Relaxed structures from a DFT study of the intrinsic stacking fault on (111) in a random fcc Al0.833Mg0.167 alloy

They can include metastable forms and reference structures, such as a clean host or a free molecule. Learned potentials proposed many of the starting structures, and made any amorphous part.

The alloy (Al60Mg12), relaxed in r2SCAN:
72
Lattice="8.6394 -4.988 0 0 9.9759 0 -1.4399 0.8313 14.1573" pbc="T T T"
Al 4.319 -0.913 1.125
Al 5.806 -3.35 1.179
Al 7.201 -0.862 1.192
Al -0.026 1.696 1.184
Mg 2.83 1.713 1.151
Mg 5.745 1.658 1.194
Al 1.387 4.183 1.178
Al 4.32 4.212 1.183
Al 7.231 4.193 1.194
Al 0.015 6.624 1.23
Al 2.868 6.608 1.189
Al 1.4 9.123 1.173
Al 7.23 -2.49 3.543
Al -0.029 0.028 3.509
Mg 2.862 0.001 3.534
Al 7.215 2.471 3.539
Al 2.848 4.941 3.536
Al 5.789 4.955 3.526
Al 1.416 7.42 3.532
Mg 4.344 7.435 3.526
Al 5.807 0.005 3.563
Al 1.397 2.537 3.573
Al 4.297 2.534 3.565
Al -0.009 4.973 3.551
Al 7.202 -4.096 5.888
Al 5.798 -1.661 5.887
Al 4.313 0.819 5.895
Al 7.207 0.777 5.903
Al 1.436 0.899 5.904
Al 0.005 3.336 5.905
Al 2.841 3.33 5.903
Mg 5.737 3.326 5.909
Al 1.447 5.781 5.887
Al 4.295 5.817 5.916
Mg 0.019 8.318 5.87
Al 2.911 8.273 5.897
Mg 4.376 -0.819 8.234
Al -0.004 1.697 8.245
Al 2.886 1.742 8.232
Al 2.858 6.6 8.224
Al 5.801 6.624 8.219
Al 7.244 -0.838 8.263
Al 5.791 1.678 8.269
Al 1.433 4.16 8.254
Al 4.303 4.18 8.276
Al 7.172 4.175 8.286
Al -0.014 6.6 8.251
Mg 1.424 9.149 8.266
Al 7.22 -2.457 10.588
Al -0.073 0.056 10.619
Al 5.831 0.051 10.636
Al 1.405 2.529 10.569
Al 4.326 2.51 10.568
Al 7.223 2.483 10.561
Al 2.877 4.949 10.612
Al 0.011 4.989 10.612
Al 5.775 4.971 10.59
Al 1.428 7.399 10.598
Mg 4.34 7.447 10.626
Mg 2.844 0.032 10.677
Al 2.846 3.325 12.893
Al -0.027 3.367 12.923
Al 7.195 -4.057 12.971
Al 5.784 -1.637 12.984
Al 4.308 0.786 12.99
Al 7.207 0.798 12.981
Al 1.406 0.887 12.967
Mg 5.765 3.322 12.955
Al 1.461 5.773 12.979
Al 4.323 5.814 13.004
Mg 0.046 8.311 12.964
Al 2.915 8.257 13.013

The alloy (Al60Mg12), relaxed in r2SCAN:
72
Lattice="8.6394 -4.988 0 0 9.9759 0 0 -1.6627 14.1614" pbc="T T T"
Al 7.223 -4.127 1.136
Al 5.721 3.386 1.149
Al 4.285 5.817 1.109
Al 2.815 -1.659 1.172
Al 5.795 -1.726 1.161
Al 1.414 0.84 1.156
Mg 4.314 0.808 1.184
Mg 7.26 0.807 1.191
Al 0.059 3.278 1.156
Al 2.871 3.32 1.16
Al 8.614 3.405 1.218
Al 1.484 5.775 1.181
Mg 4.255 -2.478 3.515
Al 7.276 -2.455 3.526
Al 0.026 0.055 3.548
Al 1.47 2.479 3.546
Al 0.059 4.938 3.525
Al 2.878 4.92 3.505
Mg 5.783 4.994 3.51
Al 1.362 7.53 3.514
Al 2.82 0.03 3.57
Al 5.762 -0.016 3.573
Al 4.323 2.465 3.566
Al 7.204 2.506 3.559
Al 7.242 -4.139 5.886
Al 5.751 -1.677 5.874
Al 2.872 -1.586 5.904
Al 4.292 0.835 5.907
Mg 7.188 0.831 5.903
Al 1.447 0.859 5.915
Al 0.012 3.273 5.908
Al 2.896 3.286 5.894
Al 5.748 3.332 5.917
Mg 1.467 5.824 5.857
Al 4.351 5.777 5.892
Al 0.008 8.387 5.892
Mg 5.811 -3.313 8.229
Al 4.329 -0.752 8.226
Al 4.288 4.097 8.237
Al 7.237 4.129 8.227
Al 1.438 -0.792 8.255
Al 7.229 -0.813 8.272
Al 0.042 1.657 8.26
Al 2.867 1.662 8.252
Al 5.744 1.683 8.275
Al 8.613 1.685 8.281
Al 1.421 4.107 8.259
Mg 2.86 6.653 8.264
Al 7.261 -2.466 10.626
Al 0.023 0.022 10.604
Al 2.845 0.036 10.594
Al 5.754 0.023 10.575
Al 1.441 2.473 10.607
Al 4.304 2.455 10.609
Al 7.21 2.477 10.588
Al 2.847 4.909 10.613
Al 0.007 4.968 10.563
Mg 5.766 4.959 10.619
Al 1.374 7.525 10.618
Mg 4.281 -2.458 10.659
Al 4.277 0.825 12.935
Al 0.03 3.245 12.943
Al 7.221 -4.158 12.982
Al 5.768 -1.716 12.959
Al 2.844 -1.62 12.978
Al 1.45 0.822 12.963
Mg 7.161 0.833 12.961
Al 2.882 3.277 12.957
Al 5.735 3.34 12.974
Al 8.621 3.39 12.95
Mg 1.44 5.81 12.982
Al 4.331 5.812 13.021

The alloy (Al60Mg12), relaxed in r2SCAN:
72
Lattice="8.6394 -4.988 0 0 9.9759 0 1.4399 0.8313 14.1622" pbc="T T T"
Al 5.785 -1.723 1.119
Mg 4.315 0.891 1.144
Al 2.849 3.358 1.149
Al 4.286 5.819 1.141
Al 7.229 5.821 1.142
Al 8.668 -1.703 1.171
Mg 7.23 0.829 1.203
Al 1.43 0.851 1.16
Al 5.735 3.428 1.189
Al 8.668 3.373 1.179
Al 1.462 5.795 1.168
Al 2.885 8.294 1.161
Al 8.674 -3.344 3.535
Mg 4.363 -0.775 3.52
Al 7.281 -0.847 3.542
Al 2.85 1.726 3.543
Al 8.673 1.653 3.536
Al 1.438 4.137 3.514
Al 4.267 4.14 3.513
Al 7.227 4.161 3.484
Al 2.821 6.579 3.498
Mg 5.758 6.615 3.538
Al 1.429 9.168 3.457
Al 5.788 1.771 3.589
Al 5.836 -1.686 5.885
Al 8.69 -1.712 5.871
Al 7.19 0.822 5.869
Al 1.472 0.86 5.892
Al 4.34 0.936 5.909
Al 2.874 3.324 5.899
Mg 8.601 3.329 5.884
Al 5.715 3.381 5.893
Al 1.411 5.72 5.907
Al 4.285 5.762 5.919
Al 7.198 5.829 5.923
Mg 2.879 8.274 5.862
Al 8.686 -3.367 8.23
Mg 4.3 -0.836 8.244
Mg 7.262 -0.829 8.211
Al 5.775 1.748 8.219
Al 5.72 6.59 8.238
Al 2.882 1.687 8.258
Al 8.662 1.678 8.269
Al 1.484 4.128 8.267
Al 4.302 4.15 8.263
Al 7.177 4.185 8.285
Al 2.844 6.59 8.266
Al 1.403 9.151 8.285
Mg 7.206 -2.53 10.613
Al 2.811 0.042 10.618
Al 8.698 0.029 10.628
Al 1.456 2.51 10.6
Al 4.282 2.531 10.6
Al 7.188 2.515 10.579
Al 5.733 4.949 10.607
Al 2.878 4.966 10.617
Al 8.642 4.97 10.605
Al 4.287 7.401 10.602
Al 1.44 7.467 10.573
Mg 5.719 0.031 10.651
Al 7.204 0.784 12.947
Al 5.714 3.344 12.932
Al 5.779 -1.69 13.011
Al 8.67 -1.663 12.977
Al 1.427 0.897 12.966
Al 4.284 0.881 12.98
Al 2.884 3.331 12.97
Mg 8.595 3.328 12.966
Al 1.465 5.747 12.952
Al 4.329 5.781 12.958
Al 7.176 5.831 12.99
Mg 2.892 8.308 12.964

The alloy (Al60Mg12), relaxed in r2SCAN:
72
Lattice="8.6394 -4.988 0 0 9.9759 0 -1.4399 0.8313 14.1596" pbc="T T T"
Al 7.236 -4.153 1.14
Al 5.798 -1.715 1.128
Mg 4.317 0.866 1.143
Al 4.303 5.817 1.148
Mg 7.238 0.822 1.181
Al 1.432 0.852 1.167
Al 0.038 3.298 1.166
Al 2.863 3.356 1.157
Al 5.74 3.416 1.191
Al 1.471 5.787 1.169
Al 2.872 8.292 1.172
Al 0.019 8.364 1.194
Al 1.416 -0.788 3.484
Mg 4.313 -0.825 3.547
Al 7.271 -0.816 3.549
Al 0.046 1.699 3.504
Al 2.85 1.724 3.524
Al 4.321 4.126 3.528
Al 7.24 4.134 3.504
Al 1.458 4.163 3.513
Al 0.043 6.644 3.505
Al 2.883 6.591 3.486
Mg 5.809 6.614 3.52
Al 5.767 1.711 3.56
Al -0.04 0.114 5.831
Al 2.834 0.109 5.837
Al 7.226 -2.451 5.901
Al 5.798 0.006 5.874
Al 1.436 2.525 5.872
Al 4.309 2.481 5.893
Mg 7.229 2.508 5.921
Al 0.042 4.948 5.878
Al 2.914 4.926 5.87
Al 5.753 4.982 5.902
Al 4.366 7.401 5.885
Mg 1.512 7.477 5.855
Mg 4.326 -0.831 8.174
Al 7.225 -0.829 8.247
Al 2.852 1.738 8.231
Al 1.427 4.133 8.25
Al 4.312 4.135 8.247
Al 5.788 6.605 8.249
Mg 1.36 9.145 8.229
Al -0.034 1.702 8.254
Al 5.767 1.672 8.275
Al 7.146 4.186 8.276
Al 2.875 6.537 8.254
Al -0.011 6.567 8.305
Al 7.208 -2.477 10.601
Mg 2.827 0.025 10.64
Al 5.803 0.024 10.615
Al 1.394 2.525 10.605
Al 4.3 2.513 10.575
Al 7.197 2.479 10.577
Al 2.849 4.936 10.617
Al -0.008 4.958 10.627
Al 5.755 4.963 10.603
Al 1.403 7.407 10.614
Mg 4.319 7.451 10.613
Al -0.078 10.015 10.623
Al 4.322 0.776 12.943
Al 7.224 0.765 12.942
Al 2.827 3.332 12.935
Al 7.178 -4.09 12.959
Al 5.78 -1.662 12.981
Al 1.395 0.879 12.978
Al -0.003 3.326 12.974
Mg 5.711 3.326 12.959
Al 1.446 5.782 12.96
Al 4.285 5.827 12.987
Mg 0.005 8.309 12.97
Al 2.892 8.291 13.025

The alloy (Al60Mg12), relaxed in r2SCAN:
72
Lattice="8.6394 -4.988 0 0 9.9759 0 0 -1.6627 14.1653" pbc="T T T"
Al 7.223 -4.161 1.136
Al 5.786 -1.719 1.117
Mg 4.308 0.868 1.138
Al 4.288 5.809 1.145
Al 2.863 -1.686 1.157
Al 1.418 0.846 1.158
Mg 7.229 0.818 1.182
Al 0.025 3.293 1.171
Al 2.851 3.351 1.161
Al 5.74 3.412 1.197
Al 1.464 5.789 1.169
Al 0.022 8.362 1.19
Mg 5.786 -3.361 3.503
Al 1.416 -0.792 3.486
Mg 4.305 -0.822 3.523
Al 0.036 1.671 3.516
Al 2.844 1.709 3.526
Al 5.755 1.709 3.548
Al 4.302 4.131 3.532
Al 7.234 4.142 3.505
Al 1.44 4.151 3.52
Al 0.029 6.633 3.504
Al 2.859 6.592 3.493
Al 7.258 -0.82 3.551
Al 4.345 -2.521 5.869
Al 7.242 -2.493 5.859
Al 5.752 -0.014 5.889
Al 0.016 0.059 5.869
Al 2.883 0.072 5.878
Al 1.454 2.502 5.859
Al 4.284 2.508 5.869
Mg 7.183 2.502 5.892
Al 0.006 4.927 5.894
Al 2.872 4.951 5.869
Al 5.745 5.003 5.889
Mg 1.457 7.486 5.854
Al 7.27 -4.17 8.201
Al 7.214 0.835 8.247
Al 1.453 0.883 8.223
Al 4.328 0.902 8.235
Al 0.062 3.299 8.229
Al 2.868 3.318 8.233
Al 5.729 3.33 8.227
Al 1.402 5.769 8.239
Al 4.271 5.762 8.18
Mg 5.819 -1.691 8.252
Mg 2.84 -1.633 8.253
Al 8.582 3.348 8.302
Al 8.638 -0.032 10.548
Al 7.288 -2.482 10.641
Al 0.049 0.035 10.61
Al 5.744 0.024 10.585
Al 2.848 0.062 10.624
Al 1.456 2.492 10.623
Al 4.312 2.472 10.605
Al 7.193 2.475 10.605
Al 2.846 4.922 10.569
Mg 5.787 4.977 10.581
Al 1.356 7.517 10.628
Mg 4.258 -2.511 10.659
Al 4.279 0.834 12.939
Mg 1.452 5.808 12.95
Al 7.222 -4.154 12.984
Al 5.758 -1.727 12.954
Al 2.828 -1.622 12.992
Al 1.441 0.842 12.99
Mg 7.162 0.827 12.955
Al 0.038 3.259 12.963
Al 2.897 3.286 12.961
Al 5.738 3.337 12.992
Al 8.62 3.396 12.957
Al 4.333 5.779 13.015

The alloy (Al60Mg12), relaxed in r2SCAN:
72
Lattice="8.6394 -4.988 0 0 9.9759 0 1.4399 0.8313 14.1679" pbc="T T T"
Al 5.794 -1.721 1.114
Mg 4.313 0.865 1.117
Al 7.229 5.811 1.132
Al 8.666 -1.716 1.176
Al 1.424 0.831 1.158
Mg 7.227 0.812 1.162
Al 2.847 3.339 1.175
Al 5.729 3.417 1.199
Al 8.644 3.37 1.198
Al 1.452 5.777 1.178
Al 4.281 5.817 1.155
Al 2.852 8.29 1.174
Al 8.673 -3.319 3.515
Mg 4.309 -0.821 3.519
Al 7.265 -0.824 3.544
Al 8.663 1.649 3.505
Al 2.844 1.706 3.532
Al 5.755 1.703 3.546
Al 1.445 4.143 3.529
Al 4.295 4.124 3.524
Al 7.229 4.142 3.511
Al 2.863 6.589 3.488
Mg 5.79 6.609 3.502
Al 1.409 9.185 3.494
Mg 1.468 7.483 5.848
Al 7.253 -2.493 5.857
Al 8.652 -0.06 5.89
Al 5.759 -0.007 5.868
Al 2.883 0.069 5.885
Al 1.453 2.506 5.873
Al 4.29 2.508 5.871
Mg 7.184 2.499 5.89
Al 2.893 4.946 5.874
Al 5.748 4.995 5.901
Al 8.654 5.05 5.88
Al 4.355 7.444 5.86
Mg 5.826 -1.652 8.209
Al 8.693 -1.68 8.231
Al 1.446 0.871 8.232
Al 4.34 0.925 8.205
Al 2.873 3.322 8.22
Al 1.425 5.761 8.235
Al 4.294 5.765 8.205
Al 7.246 5.799 8.207
Al 7.233 0.859 8.264
Al 8.616 3.346 8.254
Al 5.744 3.354 8.256
Mg 2.878 8.314 8.258
Al 8.653 -3.327 10.597
Al 7.29 -0.81 10.611
Mg 4.344 -0.745 10.636
Al 8.647 1.644 10.562
Al 2.867 1.712 10.586
Al 5.783 1.742 10.592
Al 1.44 4.12 10.582
Al 4.268 4.124 10.58
Al 7.19 4.164 10.561
Al 2.807 6.547 10.594
Mg 5.738 6.631 10.629
Al 1.368 9.189 10.565
Al 7.182 0.769 12.906
Mg 8.573 3.329 12.947
Al 5.697 3.384 12.936
Al 1.436 5.702 12.949
Al 5.792 -1.657 13.033
Al 8.649 -1.697 12.964
Al 1.44 0.875 12.954
Al 4.301 0.893 12.974
Al 2.863 3.308 12.981
Al 4.282 5.763 12.995
Al 7.177 5.849 13.001
Mg 2.864 8.28 12.977
